Relaxed structures: Hg0.375Zn0.3125Mg0.3125S/CdS on GaAs(001)

Each layer is strained to the substrate's lattice, and an alloy is one quasirandom cell.

Bulk Hg0.375Zn0.3125Mg0.3125S, strained in its (001) plane (6 Hg, 5 Mg, 16 S and 5 Zn atoms), relaxed in r2SCAN+rVV10:
32
Lattice="7.9917 0 0 0 7.9917 0 0 0 11.297" pbc="T T T"
Zn 4.023 4.067 0.681
Zn 7.956 4.055 0.713
Mg 4.051 7.937 0.707
Hg 7.989 7.914 0.699
S 1.999 4.11 1.917
S 5.982 4.147 2.01
S 2.09 7.923 2.141
S 5.948 7.856 2.22
Hg 2.005 2.104 3.475
Hg 5.981 2.078 3.474
Mg 2 5.942 3.523
Zn 5.971 5.938 3.539
S 7.922 5.823 4.837
S 4.043 5.973 4.87
S 3.999 2.001 5.089
S 7.987 2.11 5.062
Hg 7.986 7.894 6.338
Mg 3.998 4.049 6.352
Zn 7.957 4.036 6.364
Mg 4.023 7.929 6.351
S 1.927 4.104 7.639
S 6.036 4.135 7.704
S 2.079 7.911 7.819
S 5.933 7.84 7.869
Hg 5.983 2.046 9.143
Hg 2.021 2.076 9.179
Mg 1.995 5.938 9.23
Zn 5.978 5.926 9.209
S 7.915 5.848 10.512
S 4.057 5.932 10.564
S 7.982 2.121 10.728
S 4.017 2.07 10.791

A superlattice of the two layers (24 Cd, 9 Hg, 7 Mg, 48 S and 8 Zn atoms), relaxed in r2SCAN:
96
Lattice="7.9917 0 0 0 7.9917 0 0 0 35.4676" pbc="T T T"
Zn 4.006 4.045 0.621
Hg 7.99 7.954 0.648
Mg 4.011 -0.001 0.675
Zn 7.973 4.025 0.654
S 2 4.083 1.883
S 5.982 4.128 1.937
S 2.071 7.947 2.113
S 5.935 7.865 2.149
Hg 5.982 2.075 3.433
Hg 2.006 2.108 3.479
Mg 1.999 5.945 3.459
Zn 5.97 5.936 3.46
S 7.921 5.828 4.769
S 4.044 5.959 4.804
S 7.974 2.109 5.03
S 4.013 1.985 5.059
Mg 4.015 4.043 6.296
Zn 7.958 4.049 6.309
Mg 4.027 7.902 6.298
Hg 7.982 7.882 6.297
S 1.937 4.109 7.574
S 6.04 4.135 7.654
S 5.926 7.836 7.824
S 2.084 7.917 7.762
Hg 5.986 2.044 9.103
Hg 2.019 2.086 9.132
Mg 1.991 5.943 9.16
Zn 5.974 5.921 9.166
S 7.92 5.849 10.455
S 4.045 5.923 10.505
S 4.014 2.084 10.745
S 7.985 2.127 10.688
Mg 4.033 7.936 11.921
Zn 4.023 4.077 11.953
Zn 7.96 4.069 11.97
Hg 7.978 7.91 11.956
S 1.995 4.133 13.188
S 5.989 4.158 13.279
S 5.916 7.849 13.441
S 2.097 7.904 13.364
Hg 2.01 2.088 14.685
Hg 5.979 2.063 14.711
Mg 1.996 5.968 14.8
Zn 5.972 5.964 14.805
S 4.044 5.946 16.141
S 7.923 5.965 16.114
S 0.009 2.003 16.268
S 3.986 2.007 16.305
Cd 4.008 7.928 17.731
Cd 7.976 7.938 17.72
Cd 4.011 4.025 17.795
Cd 7.977 4.03 17.758
S 1.988 4.011 19.302
S 6.005 4.003 19.331
S 1.993 7.955 19.268
S 5.996 7.965 19.294
Cd 1.996 1.977 20.803
Cd 5.996 1.977 20.835
Cd 1.997 5.994 20.861
Cd 5.999 5.996 20.874
S 0.01 1.991 22.376
S 3.988 1.992 22.373
S 0.006 5.99 22.411
S 3.994 5.99 22.406
Cd 0.005 0.007 23.936
Cd 3.997 0.007 23.935
Cd 0.004 3.98 23.938
Cd 3.997 3.981 23.936
S 2 -0.001 25.482
S 5.997 -0.001 25.479
S 2 3.994 25.491
S 5.997 3.994 25.489
Cd 1.997 1.992 27.029
Cd 6.001 1.991 27.028
Cd 1.997 5.998 27.032
Cd 6.001 5.998 27.032
S 0.004 1.986 28.58
S 3.998 1.979 28.566
S 0.004 6.012 28.59
S 3.998 6.018 28.578
Cd 3.994 0.009 30.149
Cd 0.008 3.994 30.107
Cd 3.996 3.992 30.076
Cd 0.007 0.009 30.156
S 2.016 3.979 31.638
S 5.983 3.986 31.625
S 2.004 0.03 31.718
S 5.993 0.022 31.703
Cd 5.977 2.039 33.229
Cd 2.025 5.966 33.184
Cd 5.967 5.967 33.177
Cd 2.023 2.042 33.262
S 7.989 5.855 34.682
S 4.016 2.066 34.835
S 7.981 2.126 34.769
S 3.999 5.973 34.765
